Relaxed crystal structures

Be4ThN4 (P4/nbm), relaxed in r2SCAN:
{"group": "P4/nbm", "origin": 1, "cell": {"a": 5.614, "c": 5.321}, "sites": [["Th", "2a", 0, 0, 0], ["N", "8m", 0.1621, 0.6621, 0.2828], ["Be", "8m", 0.1382, 0.6382, 0.6375]]}

Be4UN4 (P4/nbm), relaxed in r2SCAN:
{"group": "P4/nbm", "origin": 1, "cell": {"a": 5.566, "c": 5.217}, "sites": [["U", "2a", 0, 0, 0], ["N", "8m", 0.1626, 0.6626, 0.2773], ["Be", "8m", 0.1373, 0.6373, 0.6438]]}

Be4PaN4 (P4/nbm), relaxed in r2SCAN:
{"group": "P4/nbm", "origin": 1, "cell": {"a": 5.577, "c": 5.255}, "sites": [["Pa", "2a", 0, 0, 0], ["N", "8m", 0.1623, 0.6623, 0.2791], ["Be", "8m", 0.1376, 0.6376, 0.6416]]}

Be4ThN4 (I4/m), relaxed in r2SCAN:
{"group": "I4/m", "cell": {"a": 7.265, "c": 3.008}, "sites": [["Th", "2a", 0, 0, 0], ["Be", "8h", 0.1751, 0.3594, 0], ["N", "8h", 0.4106, 0.2346, 0]]}

Be4PaN4 (I4/m), relaxed in r2SCAN:
{"group": "I4/m", "cell": {"a": 7.24, "c": 2.921}, "sites": [["Be", "8h", 0.1759, 0.3567, 0], ["Pa", "2a", 0, 0, 0], ["N", "8h", 0.2378, 0.5873, 0]]}

Be4ThN4 (I4/mcm), relaxed in SCAN:
{"group": "I4/mcm", "cell": {"a": 5.571, "c": 10.812}, "sites": [["Th", "4c", 0, 0, 0], ["N", "16l", 0.1625, 0.6625, 0.1426], ["Be", "16l", 0.1383, 0.6383, 0.3181]]}
